Relaxed structures from a DFT study of an interstitial O2 molecule in amorphous InGaZnO4 (cooled at 270 K/ps)

They can include metastable forms and reference structures, such as a clean host or a free molecule. Learned potentials proposed many of the starting structures, and made any amorphous part.

A periodic cell (Ga24In24O98Zn24, charge -2), relaxed in HSE06:
170
Lattice="12.9061 0 0 0 12.9061 0 0 0 12.9061" pbc="T T T"
O 4.205 4.33 0.004
Zn 2.852 3.043 0.186
O 2.516 7.079 0.27
Zn 6.329 7.455 0.31
O 2.189 12.301 0.316
Zn 5.595 3.072 0.354
Ga 10.571 10.396 0.729
O 4.306 1.568 0.756
O 10.063 4.248 0.827
O 5.915 11.845 0.832
O 11.25 12.06 0.821
O 12.13 6.095 1.006
O 7.406 2.844 1.082
Zn 10.486 2.325 1.226
In 1.228 5.885 1.265
O 8.819 10.466 1.263
In 8.018 4.809 1.482
O 11.564 9.045 1.457
Zn 0.876 2.085 1.594
O 5.033 7.426 1.738
In 3.209 8.473 1.652
O 1.824 3.97 1.805
O 1.563 10.036 1.76
O 9.552 0.882 2.174
O 12.057 1.72 2.276
Zn 10.982 5.292 2.347
O 8.238 7.496 2.34
Zn 7.772 1.423 2.4
Ga 11.174 0.008 2.526
Ga 8.233 9.302 2.523
In 1.875 12.039 2.525
Ga 4.226 1.213 2.618
O 2.25 1.218 2.704
O 1.482 7.428 2.85
Zn 5.981 11.82 2.778
In 0.097 9.05 2.98
O 6.585 9.984 3.006
O 12.61 11.74 3.083
O 6.068 0.862 3.205
O 4.323 3.01 3.185
O 6.57 5.185 3.162
Ga 5.116 6.372 3.207
O 4.031 12.189 3.175
O 9.187 5.03 3.277
Ga 2.832 4.065 3.415
O 3.743 8.861 3.748
O 12.224 4.888 3.77
O 3.533 5.745 3.859
Ga 7.856 6.551 3.886
O 11.622 7.676 3.899
O 7.752 2.568 4.038
Zn 5.968 3.5 4.025
O 9.403 9.797 3.956
Ga 5.526 9.077 4.18
O 6.162 7.376 4.433
O 1.731 3.317 4.616
Ga 9.043 3.696 4.644
O 1.842 12.231 4.633
O 10.537 12.469 4.584
Zn 1.943 1.377 4.826
Ga 10.238 8.407 4.841
O 7.532 12.21 4.84
In 12.568 3.159 4.878
Ga 12.358 6.309 4.888
In 2.454 7.652 4.891
O 0.811 9.206 5.028
Ga 9.139 11.328 5.014
O 10.551 2.827 5.099
In 12.692 12.208 5.118
Ga 6.878 1.151 5.194
O 9.012 7.12 5.173
In 3.755 11.837 5.333
O 5.409 10.2 5.632
O 0.007 1.26 5.688
Zn 10.175 1.103 5.838
O 5.802 2.711 5.819
O 1.074 6.327 5.779
O 8.352 4.666 6.041
O 5.439 0.051 6.075
O 11.015 9.153 6.347
O 11.31 6.212 6.404
Ga 6.676 11.413 6.446
O 8.271 1.465 6.456
O 2.694 1.229 6.633
Ga 12.848 9.626 6.592
O 8.463 10.613 6.612
Ga 9.503 5.935 6.722
Zn 4.51 1.681 6.881
O 0.244 3.689 6.894
O 3.265 7.841 6.928
O 2.991 10.843 6.924
Zn 6.656 4.005 7.003
O 12.667 11.387 6.976
Ga 1.302 5.137 7.178
O 5.83 5.71 7.181
O 10.219 12.9 7.497
In 4.497 9.563 7.597
O 2.988 4.773 7.707
In 1.12 1.805 7.849
O 8.872 7.335 7.759
Zn 7.046 6.92 7.921
In 9.592 9.371 7.912
Zn 11.934 7.149 7.991
Ga 8.694 0.791 8.121
O 5.956 10.962 8.103
O 0.335 8.782 8.204
Zn 11.796 3.918 8.342
In 4.247 6.391 8.288
O 10.068 4.819 8.353
O 0.17 5.675 8.64
O 5.589 8.086 8.624
Zn 2.158 8.383 8.579
Zn 2.474 11.586 8.599
O 12.102 1.986 8.693
O 4.618 2.39 8.66
In 11.864 12.617 8.696
O 7.095 0.26 8.803
O 7.155 3.665 8.896
O 1.056 12.822 9.084
Ga 3.479 3.689 9.172
Ga 8.938 3.708 9.244
O 10.901 8.109 9.267
O 9.348 1.939 9.427
O 3.183 9.786 9.397
O 10.91 10.787 9.352
O 1.862 2.941 9.562
O 3.929 12.536 9.576
O 8.437 9.479 9.655
Ga 5.85 11.891 9.711
In 6.205 1.855 9.805
O 2.685 6.92 9.785
Zn 9.47 6.957 9.923
O 7.551 6.594 9.953
O 4.576 4.958 10.061
In 12.367 9.484 10.209
In 6.701 8.503 10.445
Zn 11.082 2.012 10.485
In 0.848 6.253 10.489
Ga 9.594 10.433 10.66
O 11.882 0.227 10.88
O 11.785 3.849 10.947
In 6.694 4.97 10.871
O 5.822 10.439 10.901
O 3.257 12.553 10.859
Zn 0.758 3.319 11.146
O 8.882 4.181 11.053
Zn 4.038 9.284 11.061
O 5.965 0.233 11.15
In 1.077 0.065 11.299
O 0.112 7.907 11.382
O 0.72 10.779 11.377
O 6.486 2.974 11.491
O 5.044 7.566 11.529
O 10.314 6.458 11.63
O 8.86 11.778 11.604
In 3.662 6.006 11.785
Ga 10.454 4.671 11.936
O 1.59 4.96 11.862
O 10.721 9.609 11.905
Zn 8.26 2.521 12.158
Zn 10.389 12.872 12.202
O 10.011 1.841 12.279
O 7.454 8.789 12.405
O 1.285 1.97 12.477
In 7.247 10.83 12.615
In 4.461 12.687 12.567
In 11.465 7.69 12.766
O 3.45 9.755 12.823
Ga 1.809 10.515 12.817
O 6.965 5.635 12.873
